Relaxed structures from a DFT study of the Ga vacancy at the threading mixed (a+c) dislocation in GaN (P63mc)

They can include metastable forms and reference structures, such as a clean host or a free molecule. Learned potentials proposed many of the starting structures, and made any amorphous part.

The defect in the dipole's cell (Ga335N336, charge +2, net moment 1 μB), relaxed in r2SCAN:
671
Lattice="19.2073 -19.3712 2.4399 18.9034 19.3712 -3.2153 0 0 10.3674" pbc="T T T"
N 16.961 11.987 -1.862
N 21.71 9.221 -1.778
N 20.169 11.988 -1.761
N 23.333 12.008 -1.8
N 15.487 14.831 -1.813
N 18.723 14.769 -1.668
N 21.914 14.772 -1.646
Ga 28.021 7.503 -1.498
Ga 13.692 10.124 -1.524
N 17.413 17.567 -1.47
Ga 15.3 7.272 -1.371
Ga 26.442 10.191 -1.375
N 20.604 17.541 -1.447
Ga 16.899 10.109 -1.268
Ga 15.356 12.933 -1.305
Ga 24.898 7.455 -1.202
Ga 23.292 10.177 -1.183
Ga 24.933 12.933 -1.192
Ga 26.576 4.769 -1.122
Ga 18.549 7.347 -1.137
Ga 21.754 7.398 -1.085
Ga 20.114 10.137 -1.149
Ga 18.577 12.899 -1.13
Ga 21.771 12.918 -1.095
Ga 17.152 15.692 -1.013
Ga 28.69 2.243 -0.877
Ga 20.34 4.615 -0.909
Ga 23.505 4.661 -0.937
Ga 20.353 15.677 -0.949
Ga 35.298 0.981 -0.701
Ga 32.109 1.277 -0.738
Ga 25.518 1.939 -0.691
Ga 19.054 18.45 -0.737
Ga 19.161 1.822 -0.617
Ga 22.334 1.873 -0.625
N 32.602 4.841 -0.364
Ga 21.093 -0.923 -0.285
Ga 24.292 -0.873 -0.309
Ga 27.552 -0.77 -0.295
N 7.066 4.64 -0.279
Ga 12.853 0.54 -0.126
Ga 34.175 3.785 -0.143
N 10.346 4.571 -0.106
N 29.547 -1.681 0.033
Ga 9.875 0.844 0.028
Ga 3.547 0.922 0.036
Ga 6.718 0.916 0.032
N 8.854 7.391 -0.05
Ga 26.278 -3.614 0.072
N 10.521 10.192 0.129
N 31.45 -4.48 0.249
N 12.116 7.312 0.235
Ga 16.803 -3.793 0.318
Ga 5.428 3.695 0.258
Ga 8.642 3.662 0.332
N 29.518 4.876 0.314
Ga 28.044 -6.381 0.4
Ga 29.661 -3.688 0.415
N 13.719 4.398 0.411
N 27.972 7.505 0.444
N 13.723 10.161 0.446
Ga 7.199 6.464 0.46
Ga 11.922 3.569 0.561
N 15.331 7.272 0.601
N 26.398 10.205 0.57
N 12.207 -4.756 0.721
Ga 31.191 4.22 0.659
Ga 10.421 6.403 0.651
N 24.885 7.437 0.743
N 16.915 10.119 0.698
N 15.367 12.958 0.66
Ga 15.402 -6.575 0.831
Ga 31.32 -6.39 0.813
N 26.585 4.718 0.818
N 18.567 7.33 0.826
N 20.111 10.14 0.808
N 23.271 10.181 0.767
N 18.565 12.919 0.829
N 24.887 12.961 0.757
N 10.643 -7.416 0.879
N 33.404 -1.677 0.923
N 17.138 4.499 0.933
Ga 29.596 6.68 0.932
N 21.759 7.382 0.868
Ga 12.081 9.185 0.89
N 21.741 12.938 0.858
N 17.112 15.72 0.947
N 30.106 -0.984 1.034
N 23.527 4.632 1.013
Ga 13.673 6.276 1.028
N 20.308 15.708 1.007
Ga 13.846 -9.249 1.07
N 28.728 2.06 1.072
N 20.371 4.582 1.051
Ga 28.01 9.315 1.066
Ga 13.702 12.029 1.105
N 7.547 -7.368 1.228
Ga 13.85 -4.047 1.181
Ga 33.123 -3.573 1.232
N 32.086 1.255 1.217
Ga 15.282 9.158 1.202
N 19.003 18.489 1.217
Ga 12.278 -6.565 1.33
N 9.222 -4.65 1.259
N 35.304 1.009 1.26
N 19.189 1.778 1.342
N 22.364 1.837 1.331
N 25.544 1.887 1.26
Ga 26.492 6.569 1.32
Ga 24.871 9.273 1.339
N 16.025 1.632 1.357
Ga 28.185 3.891 1.41
Ga 16.956 6.393 1.411
Ga 18.511 9.198 1.407
Ga 16.935 11.975 1.356
Ga 23.334 12.008 1.435
Ga 15.439 14.788 1.395
Ga 10.69 -9.211 1.498
N 6.152 -4.594 1.486
Ga 23.367 6.495 1.519
Ga 21.713 9.235 1.453
Ga 20.154 11.983 1.465
N 11.199 -1.973 1.56
N 24.27 -0.918 1.642
Ga 31.914 -0.658 1.641
Ga 15.611 3.503 1.592
Ga 20.191 6.454 1.551
Ga 18.694 14.747 1.553
Ga 21.893 14.757 1.584
N 4.878 -1.822 1.748
N 8.048 -1.838 1.676
N 14.77 -1.364 1.704
N 17.921 -1.058 1.727
N 21.106 -0.963 1.671
Ga 35.086 -0.87 1.682
N 27.399 -0.849 1.66
Ga 18.817 3.651 1.748
Ga 25.133 3.751 1.677
Ga 17.387 17.531 1.745
Ga 9.16 -6.485 1.774
Ga 10.828 -3.81 1.844
N 12.837 0.574 1.804
Ga 22 3.704 1.771
N 34.112 3.82 1.785
Ga 20.576 17.517 1.778
N 19.891 -3.746 2.028
N 23.059 -3.704 1.965
N 26.286 -3.665 2.034
N 3.568 0.948 1.992
N 6.741 0.947 1.987
N 9.89 0.889 1.98
Ga 23.993 0.961 2.047
Ga 27.204 1.06 1.957
Ga 30.433 1.897 2.033
Ga 33.794 1.955 2.026
N 23.051 -14.724 2.116
Ga 7.76 -3.696 2.126
Ga 17.682 0.829 2.108
Ga 20.823 0.913 2.083
N 19.881 -14.719 2.173
N 21.632 -6.481 2.198
N 24.829 -6.451 2.196
Ga 4.622 -3.681 2.244
N 5.452 3.723 2.216
N 21.619 -11.977 2.266
N 24.817 -11.968 2.257
N 23.268 -9.219 2.27
N 26.484 -9.202 2.34
N 16.782 -3.877 2.255
Ga 14.659 0.578 2.252
N 8.673 3.702 2.295
N 16.77 -14.647 2.362
N 18.464 -11.963 2.421
N 20.091 -9.241 2.358
N 18.48 -6.532 2.373
N 28.06 -6.428 2.366
N 29.573 -3.67 2.351
Ga 19.567 -1.881 2.445
Ga 22.728 -1.833 2.396
Ga 25.868 -1.781 2.396
Ga 28.936 -1.817 2.445
Ga 12.879 -1.394 2.405
Ga 9.699 -0.996 2.381
Ga 6.507 -0.924 2.443
N 7.222 6.49 2.421
Ga 19.58 -18.451 2.495
Ga 16.399 -2.031 2.534
Ga 3.327 -0.919 2.475
N 11.954 3.598 2.52
N 31.057 3.76 2.468
N 16.937 -9.246 2.612
N 10.456 6.43 2.618
Ga 21.458 -15.684 2.709
N 15.332 -11.914 2.734
Ga 21.503 -4.618 2.701
Ga 24.683 -4.58 2.693
Ga 11.559 1.699 2.715
Ga 2.017 1.846 2.714
Ga 8.374 1.819 2.722
Ga 5.194 1.853 2.703
Ga 18.323 -15.676 2.809
N 15.344 -6.55 2.769
N 31.341 -6.33 2.773
Ga 20.052 -12.917 2.93
Ga 23.211 -12.909 2.85
Ga 21.692 -10.151 2.939
Ga 24.866 -10.131 2.923
Ga 23.239 -7.367 2.858
Ga 26.435 -7.346 2.932
Ga 18.397 -4.678 2.861
Ga 27.926 -4.565 2.877
Ga 7.086 4.613 2.943
Ga 32.694 4.668 2.868
N 29.558 6.538 2.865
N 12.111 9.193 2.863
N 13.788 -9.224 3.009
Ga 20.091 -7.405 2.954
N 13.732 -3.771 3.001
N 13.732 6.294 3.006
N 27.972 9.255 3.005
Ga 18.549 -10.156 3.112
Ga 28.078 -10.127 3.059
Ga 10.351 4.527 3.106
N 13.71 12.063 3.077
Ga 16.931 -12.875 3.162
N 12.199 -11.872 3.215
Ga 16.971 -7.43 3.232
Ga 29.678 -7.307 3.191
N 33.078 -3.556 3.19
Ga 8.842 7.373 3.167
N 15.306 9.167 3.174
N 12.215 -6.514 3.27
Ga 15.322 -4.711 3.327
N 26.45 6.511 3.259
N 24.849 9.248 3.285
Ga 10.485 10.18 3.343
N 16.947 11.996 3.323
Ga 15.417 -10.122 3.44
N 10.633 -9.187 3.44
Ga 31.315 -4.446 3.392
N 28.128 3.787 3.351
N 16.98 6.377 3.376
Ga 12.075 7.286 3.445
N 18.523 9.197 3.369
N 21.708 9.223 3.406
N 20.163 11.992 3.423
N 23.332 12.007 3.384
N 15.451 14.841 3.367
N 15.542 3.519 3.529
N 20.182 6.43 3.508
N 23.34 6.46 3.469
N 18.709 14.776 3.515
N 21.909 14.773 3.538
Ga 13.846 -12.744 3.604
N 35.045 -0.834 3.636
N 31.98 -0.592 3.62
N 25.077 3.698 3.623
Ga 13.754 4.411 3.646
Ga 29.742 4.765 3.588
Ga 13.842 -7.425 3.667
N 9.1 -6.449 3.717
N 18.775 3.621 3.707
N 21.954 3.661 3.725
Ga 28.044 7.469 3.69
Ga 13.677 10.148 3.65
N 20.598 17.545 3.735
N 17.401 17.584 3.707
N 10.734 -3.729 3.779
N 30.206 1.35 3.843
Ga 15.295 7.28 3.811
Ga 26.448 10.18 3.81
Ga 12.266 -10.072 3.871
N 27.062 1.008 3.914
Ga 16.893 10.115 3.915
Ga 15.337 12.942 3.878
Ga 12.351 -4.711 3.967
N 20.762 0.863 4.037
N 23.909 0.905 4.004
N 33.806 2.064 3.972
Ga 18.547 7.351 4.047
Ga 24.907 7.447 3.982
Ga 20.112 10.14 4.034
Ga 23.294 10.174 4
Ga 24.934 12.929 3.992
Ga 10.707 -7.392 4.125
N 7.693 -3.649 4.072
Ga 33.384 -1.746 4.087
N 17.63 0.789 4.058
Ga 17.085 4.552 4.145
Ga 26.613 4.749 4.051
Ga 21.754 7.4 4.098
Ga 18.57 12.904 4.053
Ga 21.769 12.918 4.088
N 4.567 -3.643 4.195
N 14.62 0.55 4.185
Ga 23.507 4.666 4.244
Ga 17.139 15.706 4.164
Ga 20.348 15.68 4.234
N 12.825 -1.323 4.341
N 9.638 -0.946 4.341
Ga 20.336 4.618 4.274
N 19.515 -1.936 4.401
N 22.674 -1.885 4.352
N 25.821 -1.836 4.353
N 28.915 -1.754 4.363
N 3.271 -0.879 4.429
N 6.447 -0.878 4.399
Ga 32.15 1.269 4.387
Ga 28.541 2.125 4.355
Ga 19.051 18.455 4.447
N 19.592 -18.422 4.453
Ga 7.569 -7.363 4.472
Ga 9.249 -4.674 4.503
N 16.395 -2.11 4.485
Ga 30.273 -0.49 4.52
Ga 35.29 0.957 4.487
Ga 25.438 1.943 4.482
Ga 15.992 1.71 4.579
Ga 19.145 1.824 4.566
Ga 22.299 1.875 4.557
N 21.472 -15.661 4.663
N 21.452 -4.659 4.653
Ga 6.144 -4.607 4.722
N 24.651 -4.61 4.652
N 11.496 1.783 4.674
N 1.964 1.886 4.669
N 5.146 1.893 4.658
N 8.332 1.868 4.679
N 18.317 -15.652 4.76
N 23.22 -12.889 4.805
N 23.224 -7.38 4.813
N 18.319 -4.738 4.807
N 27.909 -4.552 4.837
Ga 11.145 -2.061 4.793
Ga 27.301 -0.747 4.819
N 32.536 4.752 4.795
N 20.04 -12.903 4.88
N 21.679 -10.148 4.891
N 24.877 -10.119 4.882
N 20.047 -7.427 4.902
N 26.45 -7.34 4.897
Ga 8.015 -1.872 4.903
Ga 14.737 -1.282 4.942
Ga 17.888 -0.995 4.95
Ga 21.06 -0.923 4.9
Ga 24.207 -0.875 4.882
N 7.065 4.644 4.905
N 28.104 -10.113 5.025
Ga 4.849 -1.845 4.976
Ga 34.152 3.775 5.025
N 16.888 -12.876 5.104
N 18.509 -10.165 5.058
Ga 12.849 0.541 5.059
N 10.344 4.574 5.078
N 8.855 7.401 5.135
Ga 18.054 -17.516 5.205
N 16.9 -7.469 5.176
N 29.708 -7.291 5.165
Ga 23.011 -3.674 5.19
Ga 26.201 -3.624 5.248
Ga 9.873 0.845 5.212
Ga 3.543 0.922 5.22
Ga 6.715 0.917 5.216
Ga 23.088 -14.752 5.345
N 15.204 -4.805 5.265
Ga 19.865 -3.709 5.261
N 10.525 10.22 5.315
Ga 19.933 -14.759 5.408
N 15.35 -10.166 5.383
Ga 21.623 -6.46 5.432
Ga 24.8 -6.429 5.423
N 31.27 -4.381 5.369
Ga 5.426 3.697 5.442
N 12.114 7.32 5.419
N 13.75 -12.863 5.536
Ga 21.648 -11.991 5.499
Ga 24.828 -11.979 5.484
Ga 23.27 -9.214 5.5
Ga 16.796 -3.795 5.502
Ga 29.455 -3.561 5.494
Ga 8.641 3.664 5.516
N 29.725 4.706 5.55
Ga 16.835 -14.727 5.596
Ga 20.113 -9.239 5.596
Ga 26.469 -9.197 5.565
N 13.765 -7.47 5.607
Ga 18.495 -6.508 5.615
Ga 28.016 -6.39 5.598
N 13.713 4.403 5.592
Ga 7.2 6.469 5.644
N 28.017 7.448 5.625
N 13.725 10.163 5.623
Ga 18.511 -11.992 5.659
Ga 11.92 3.571 5.745
N 12.202 -10.129 5.809
Ga 10.421 6.407 5.835
N 15.33 7.273 5.783
N 26.415 10.183 5.753
N 15.372 12.978 5.848
Ga 16.979 -9.265 5.857
Ga 31.273 -6.306 5.948
N 12.204 -4.759 5.905
Ga 31.313 3.735 5.939
N 24.898 7.431 5.927
N 16.915 10.123 5.881
N 24.894 12.952 5.94
Ga 15.395 -11.975 5.995
Ga 15.399 -6.578 6.015
N 26.619 4.711 5.988
N 18.567 7.331 6.01
N 20.113 10.14 5.991
N 23.277 10.177 5.95
N 18.57 12.921 6.012
N 21.746 12.936 6.041
N 10.642 -7.424 6.064
N 33.41 -1.665 6.065
N 17.138 4.499 6.116
Ga 29.655 6.574 6.064
N 21.762 7.382 6.052
Ga 12.081 9.193 6.074
N 17.142 15.734 6.124
N 32.005 1.877 6.21
N 20.372 4.583 6.234
N 23.533 4.636 6.195
Ga 13.672 6.278 6.211
Ga 28.03 9.275 6.239
N 20.319 15.709 6.189
Ga 13.845 -9.256 6.253
N 28.596 2.037 6.295
Ga 13.729 12.011 6.287
N 7.547 -7.375 6.414
N 9.221 -4.653 6.443
Ga 13.847 -4.051 6.367
Ga 33.075 -3.57 6.38
N 25.485 1.904 6.445
Ga 15.286 9.155 6.386
N 19.024 18.494 6.401
Ga 12.285 -11.912 6.459
Ga 12.276 -6.569 6.515
N 30.32 -0.442 6.479
N 35.242 1.041 6.457
N 16.022 1.631 6.541
N 19.182 1.778 6.526
N 22.344 1.839 6.516
Ga 26.509 6.557 6.496
Ga 24.879 9.267 6.521
Ga 16.942 11.979 6.54
Ga 28.228 3.885 6.583
Ga 16.957 6.393 6.594
Ga 18.513 9.199 6.591
Ga 21.716 9.235 6.636
Ga 20.158 11.982 6.649
Ga 23.338 12.005 6.618
Ga 15.491 14.815 6.587
Ga 10.694 -9.221 6.685
N 6.151 -4.596 6.67
N 11.198 -1.975 6.744
Ga 20.192 6.454 6.734
Ga 23.372 6.496 6.701
Ga 18.71 14.747 6.738
N 24.262 -0.909 6.84
N 27.333 -0.762 6.781
Ga 15.617 3.502 6.781
Ga 21.9 14.755 6.767
N 4.876 -1.822 6.932
N 8.046 -1.839 6.86
N 14.767 -1.366 6.889
N 17.916 -1.059 6.912
N 21.099 -0.963 6.858
Ga 35.091 -0.852 6.88
Ga 18.819 3.651 6.933
Ga 25.144 3.767 6.86
Ga 17.416 17.538 6.939
Ga 9.161 -6.489 6.957
Ga 10.827 -3.812 7.028
Ga 32.052 -0.795 7.04
N 12.835 0.573 6.989
Ga 30.28 1.407 6.996
Ga 22.003 3.707 6.955
N 34.086 3.89 6.982
Ga 20.588 17.518 6.963
N 23.043 -3.703 7.147
N 18.001 -17.469 7.162
N 19.883 -3.749 7.212
N 26.237 -3.637 7.207
N 3.561 0.949 7.176
N 6.738 0.947 7.171
N 9.888 0.888 7.164
Ga 23.968 0.968 7.239
Ga 27.117 1.111 7.17
N 23.049 -14.722 7.301
Ga 7.759 -3.698 7.309
Ga 29 -1.509 7.317
Ga 17.679 0.828 7.293
Ga 20.815 0.914 7.27
Ga 33.757 2.038 7.259
N 19.875 -14.723 7.358
N 24.82 -11.96 7.443
N 21.629 -6.482 7.384
N 24.828 -6.44 7.382
N 16.777 -3.881 7.44
Ga 4.621 -3.682 7.427
N 29.402 -3.321 7.45
Ga 14.657 0.577 7.435
N 5.449 3.724 7.4
N 16.758 -14.666 7.54
N 21.617 -11.977 7.45
N 20.088 -9.245 7.543
N 23.269 -9.216 7.455
N 26.493 -9.176 7.528
N 8.672 3.702 7.479
N 18.456 -11.971 7.604
N 18.475 -6.538 7.559
N 28.08 -6.34 7.563
Ga 19.565 -1.883 7.631
Ga 22.728 -1.833 7.583
Ga 25.887 -1.766 7.596
Ga 12.877 -1.395 7.589
Ga 9.698 -0.997 7.565
Ga 6.506 -0.924 7.626
N 7.223 6.491 7.604
Ga 19.574 -18.455 7.679
Ga 16.397 -2.033 7.718
Ga 3.325 -0.918 7.658
N 11.954 3.597 7.703
N 16.928 -9.259 7.799
N 10.457 6.428 7.802
Ga 21.455 -15.684 7.893
N 15.312 -11.947 7.935
N 31.362 -6.292 7.938
Ga 21.497 -4.618 7.885
Ga 24.672 -4.569 7.879
Ga 11.558 1.699 7.899
Ga 2.011 1.849 7.899
Ga 8.372 1.819 7.906
Ga 5.191 1.853 7.886
Ga 18.316 -15.683 7.993
Ga 23.211 -12.905 8.034
Ga 23.242 -7.364 8.042
N 15.342 -6.556 7.953
Ga 18.392 -4.682 8.045
Ga 27.928 -4.433 8.038
N 30.913 3.691 8.013
N 29.537 6.599 8.003
N 12.118 9.187 8.046
Ga 20.048 -12.919 8.114
Ga 21.692 -10.15 8.123
Ga 24.873 -10.118 8.107
Ga 20.089 -7.408 8.138
Ga 26.453 -7.306 8.113
Ga 7.085 4.613 8.126
Ga 32.645 4.694 8.101
Ga 28.082 -10.113 8.242
N 13.784 -9.233 8.191
N 13.731 -3.776 8.186
N 13.735 6.29 8.19
N 27.966 9.274 8.181
Ga 16.923 -12.888 8.346
Ga 18.545 -10.163 8.295
Ga 10.35 4.526 8.29
N 13.746 12.023 8.257
N 12.213 -11.888 8.391
Ga 16.966 -7.44 8.416
Ga 29.685 -7.27 8.372
N 33.14 -3.486 8.36
N 26.441 6.524 8.442
Ga 8.842 7.372 8.35
N 15.317 9.153 8.357
N 12.214 -6.52 8.454
Ga 15.32 -4.716 8.512
N 28.056 3.822 8.512
N 24.847 9.253 8.467
Ga 10.49 10.172 8.525
Ga 15.403 -10.148 8.624
N 10.641 -9.2 8.624
N 16.985 6.371 8.56
Ga 12.077 7.281 8.628
N 18.528 9.192 8.552
Ga 31.59 -4.539 8.716
N 30.633 2.333 8.715
N 15.547 3.516 8.716
N 20.185 6.426 8.691
N 23.339 6.457 8.652
Ga 13.809 -12.849 8.763
Ga 13.84 -7.434 8.85
N 35.1 -0.814 8.828
N 32.107 -0.418 8.811
N 25.073 3.69 8.809
Ga 13.758 4.408 8.831
Ga 29.581 4.893 8.772
N 9.104 -6.455 8.9
N 18.78 3.617 8.891
N 21.958 3.656 8.909
N 10.735 -3.732 8.963
Ga 12.27 -10.096 9.054
N 27.244 1.019 9.129
Ga 12.35 -4.717 9.151
N 17.643 0.788 9.243
N 20.79 0.863 9.225
N 23.976 0.91 9.197
N 33.794 2.111 9.218
Ga 10.708 -7.403 9.307
N 7.696 -3.652 9.255
Ga 17.091 4.548 9.331
N 4.573 -3.647 9.378
Ga 33.416 -1.637 9.354
N 14.625 0.549 9.368
N 22.734 -1.873 9.539
N 12.829 -1.324 9.525
N 9.641 -0.947 9.524
N 19.574 -18.415 9.637
N 19.538 -1.932 9.586
N 25.991 -1.796 9.553
N 3.28 -0.88 9.613
N 6.451 -0.88 9.582
Ga 7.577 -7.377 9.652
Ga 9.251 -4.679 9.686
N 16.406 -2.107 9.67
N 21.466 -15.658 9.846
N 21.473 -4.649 9.839
N 24.699 -4.584 9.843
Ga 16 1.706 9.764
N 5.149 1.892 9.841
N 18.3 -15.64 9.943
Ga 6.149 -4.613 9.905
N 11.499 1.781 9.857
N 1.969 1.888 9.852
N 8.334 1.866 9.863
N 23.22 -12.886 9.989
N 23.237 -7.369 9.997
N 18.329 -4.734 9.991
N 28.02 -4.496 10.016
Ga 11.148 -2.063 9.976
N 20.038 -12.899 10.064
N 21.683 -10.143 10.074
N 24.883 -10.112 10.064
N 20.054 -7.421 10.085
N 26.47 -7.321 10.076
Ga 8.018 -1.875 10.086
Ga 14.743 -1.281 10.125
Ga 17.902 -0.996 10.133
N 18.512 -10.158 10.241
N 28.108 -10.111 10.207
Ga 4.855 -1.847 10.16
N 16.887 -12.858 10.289
N 29.735 -7.292 10.344
Ga 18.038 -17.502 10.391
N 16.902 -7.468 10.359
N 15.21 -4.802 10.449
Ga 19.877 -3.707 10.445
Ga 23.039 -3.667 10.376
Ga 23.086 -14.75 10.529
Ga 19.927 -14.755 10.591
N 15.343 -10.166 10.566
Ga 21.631 -6.454 10.614
Ga 24.816 -6.417 10.605
N 13.708 -12.875 10.714
Ga 21.649 -11.987 10.682
Ga 24.829 -11.975 10.666
Ga 23.275 -9.208 10.683
Ga 26.475 -9.19 10.746
Ga 16.828 -14.7 10.788
Ga 18.511 -11.983 10.844
Ga 20.116 -9.234 10.779
N 13.768 -7.465 10.79
Ga 18.499 -6.507 10.797
N 12.203 -10.115 10.994
Ga 16.977 -9.266 11.037
Ga 15.375 -11.978 11.159
Ga 12.268 -11.893 11.641
N 18.012 -17.455 12.341
